Relaxed structures from a DFT study of gaseous W(C2Me2)(CO)4; name: (2-butyne)tetracarbonyltungsten

They can include metastable forms and fragments. An ion may have rearranged or come apart. Learned potentials proposed many of the starting structures.

The neutral form of W(C2Me2)(CO)4 (8 C, 6 H, 4 O and 1 W atoms, singlet), relaxed in ωB97X-D3(BJ):
19
pbc="F F F"
W -0.296 0.779 -0.686
C -0.467 -0.508 2.485
C -0.098 -0.362 1.05
C 0.593 -0.939 0.097
C 1.464 -2.116 -0.175
H -1.56 -0.579 2.594
H -0.144 0.377 3.056
H -0.01 -1.403 2.937
H 1.032 -2.737 -0.975
H 1.597 -2.743 0.722
H 2.456 -1.788 -0.523
C 0.595 2.534 -1.104
O 1.186 3.507 -1.262
C -1.459 1.908 0.592
O -2.098 2.516 1.315
C 0.692 0.11 -2.37
O 1.248 -0.277 -3.289
C -1.894 0.883 -1.905
O -2.837 0.839 -2.56

The cation of W(C2Me2)(CO)4 (8 C, 6 H, 4 O and 1 W atoms, charge +1, doublet), relaxed in ωB97X-D3(BJ):
19
pbc="F F F"
W -0.306 0.814 -0.715
C -0.505 -0.434 2.432
C -0.123 -0.309 1
C 0.568 -0.887 0.045
C 1.438 -2.057 -0.25
H -1.599 -0.493 2.535
H -0.168 0.447 2.999
H -0.059 -1.333 2.879
H 1.01 -2.662 -1.064
H 1.554 -2.693 0.64
H 2.434 -1.723 -0.577
C 0.774 2.58 -1.001
O 1.429 3.498 -1.077
C -1.451 1.872 0.676
O -2.058 2.408 1.466
C 0.734 0.036 -2.353
O 1.312 -0.426 -3.208
C -2.018 0.748 -1.912
O -2.966 0.612 -2.514

The anion of W(C2Me2)(CO)4 (8 C, 6 H, 4 O and 1 W atoms, charge -1, doublet), relaxed in ωB97X-D3(BJ):
19
pbc="F F F"
W 0.835 0.351 -0.617
C -2.276 -1.218 -0.34
C -0.991 -0.518 -0.034
C -0.38 -0.065 1.051
C -0.665 -0.025 2.518
H -2.885 -1.416 0.563
H -2.884 -0.621 -1.041
H -2.081 -2.182 -0.841
H -0.672 1.017 2.882
H -1.635 -0.489 2.781
H 0.129 -0.545 3.08
C 2.273 -1.057 -0.841
O 3.184 -1.754 -1.064
C 0.561 2.252 -1.256
O 0.553 3.334 -1.701
C 2.374 1.27 0.333
O 3.239 1.791 0.898
C 0.708 0.034 -2.617
O 0.614 -0.158 -3.754
